Relaxed structures: P63/mmc Tm(0001) on R-3m KSmS2(0001)

8 cells of Tm(0001) on 6 of KSmS2(0001), with [11-20] along [10-10]; the film is strained by +0.4% and +0.4% in the plane and −0.4% along its normal. The learned potential PET-MAD placed the film on the substrate, for up to three pairs of terminations. DFT then relaxed up to 6 Å on each side of the interface, with the rest of the substrate held and the rest of the film rigid, and the same atoms of each slab alone.

The interface (K18S36Sm18Tm40), relaxed in r2SCAN+rVV10:
112
Lattice="0 7.1262 0 -12.343 0 0 0 0 50.4" pbc="T T F"
K -10.286 3.595 7.216
K -6.172 3.595 7.216
K -2.057 3.595 7.216
S -8.229 2.396 9.026
S -4.115 2.396 9.026
S -0.001 2.396 9.026
S -10.287 5.921 9.073
S -6.172 5.921 9.073
S -2.058 5.921 9.073
Sm -10.287 1.159 10.464
Sm -6.173 1.159 10.464
Sm -2.058 1.159 10.464
Sm -8.233 4.771 10.53
Sm -4.118 4.771 10.53
Sm -0.004 4.771 10.53
S -8.23 0.022 11.95
S -4.115 0.022 11.95
S -0.001 0.022 11.95
S -10.287 3.542 11.951
S -6.173 3.542 11.951
S -2.058 3.542 11.951
K -8.229 2.375 14.068
K -4.114 2.375 14.068
K 0 2.375 14.068
K -10.286 5.938 14.068
K -6.172 5.938 14.068
K -2.057 5.938 14.068
S -10.286 1.188 16.194
S -6.172 1.188 16.194
S -2.057 1.188 16.194
S -8.229 4.751 16.194
S -4.114 4.751 16.194
S 0 4.751 16.194
Sm -8.229 0 17.712
Sm -4.114 0 17.712
Sm 0 0 17.712
Sm -10.286 3.563 17.712
Sm -6.172 3.563 17.712
Sm -2.057 3.563 17.712
S -8.229 2.375 19.23
S -4.114 2.375 19.23
S 0 2.375 19.23
S -10.286 5.938 19.23
S -6.172 5.938 19.23
S -2.057 5.938 19.23
K -10.286 1.188 21.355
K -6.172 1.188 21.355
K -2.057 1.188 21.355
K -8.229 4.751 21.355
K -4.114 4.751 21.355
K 0 4.751 21.355
S -10.287 3.578 23.465
S -6.169 3.579 23.467
S -2.06 3.58 23.469
S -8.229 7.112 23.463
S -4.114 7.114 23.468
S -0.004 7.113 23.465
Sm -8.229 2.354 24.954
Sm -4.114 2.356 24.965
Sm -0.002 2.354 24.961
Sm -10.289 5.963 25.001
Sm -6.171 5.964 25.004
Sm -2.059 5.963 25.01
S -10.285 1.193 26.474
S -6.175 1.194 26.479
S -2.058 1.193 26.482
S -8.23 4.746 26.481
S -4.118 4.745 26.496
S 0.001 4.743 26.486
K -10.275 3.551 28.288
K -6.19 3.551 28.291
K -2.055 3.553 28.304
Tm -8.097 0.006 31.695
Tm -1.92 0.011 31.716
Tm -11.209 1.812 31.907
Tm -5.02 1.814 31.886
Tm -11.213 5.32 31.912
Tm -5.013 5.316 31.881
Tm -8.131 3.568 32.024
Tm -1.956 3.568 32.092
Tm -10.16 0.003 34.515
Tm -3.993 0.004 34.503
Tm -7.101 1.767 34.56
Tm -0.927 1.766 34.585
Tm -10.21 3.566 34.616
Tm -4.047 3.566 34.622
Tm -7.1 5.367 34.558
Tm -0.928 5.367 34.586
Tm -8.105 0.002 37.321
Tm -1.934 0.002 37.321
Tm -11.191 1.784 37.321
Tm -5.019 1.784 37.321
Tm -8.105 3.566 37.321
Tm -1.934 3.566 37.321
Tm -11.191 5.347 37.321
Tm -5.019 5.347 37.321
Tm -7.08 1.776 40.211
Tm -0.908 1.776 40.211
Tm -10.165 3.558 40.211
Tm -3.994 3.558 40.211
Tm -7.08 5.34 40.211
Tm -0.908 5.34 40.211
Tm -10.165 7.121 40.211
Tm -3.994 7.121 40.211
Tm -11.192 1.771 42.986
Tm -5.02 1.771 42.986
Tm -8.106 3.552 42.986
Tm -1.934 3.552 42.986
Tm -11.192 5.334 42.986
Tm -5.02 5.334 42.986
Tm -8.106 7.115 42.986
Tm -1.934 7.115 42.986

The strained slab of P63/mmc Tm(0001) alone (Tm40), relaxed in r2SCAN+rVV10:
40
Lattice="0 7.1262 0 -12.343 0 0 0 0 25.6" pbc="T T F"
Tm -8.121 0.012 7.361
Tm -1.949 0.012 7.36
Tm -11.206 1.794 7.362
Tm -5.035 1.794 7.361
Tm -8.12 3.575 7.36
Tm -1.949 3.575 7.361
Tm -11.206 5.357 7.361
Tm -5.035 5.356 7.361
Tm -10.203 0.012 10.052
Tm -4.032 0.012 10.051
Tm -7.118 1.793 10.051
Tm -0.946 1.793 10.051
Tm -10.203 3.575 10.052
Tm -4.032 3.575 10.052
Tm -7.118 5.356 10.051
Tm -0.946 5.356 10.051
Tm -8.121 0.013 12.812
Tm -1.949 0.013 12.812
Tm -11.206 1.795 12.812
Tm -5.035 1.795 12.812
Tm -8.121 3.576 12.812
Tm -1.949 3.576 12.812
Tm -11.206 5.358 12.812
Tm -5.035 5.358 12.812
Tm -10.181 0.005 15.701
Tm -4.01 0.005 15.701
Tm -7.095 1.787 15.701
Tm -0.924 1.787 15.701
Tm -10.181 3.568 15.701
Tm -4.01 3.568 15.701
Tm -7.095 5.35 15.701
Tm -0.924 5.35 15.701
Tm -8.121 -0.001 18.476
Tm -1.95 -0.001 18.476
Tm -11.207 1.781 18.476
Tm -5.036 1.781 18.476
Tm -8.121 3.563 18.476
Tm -1.95 3.563 18.476
Tm -11.207 5.344 18.476
Tm -5.036 5.344 18.476
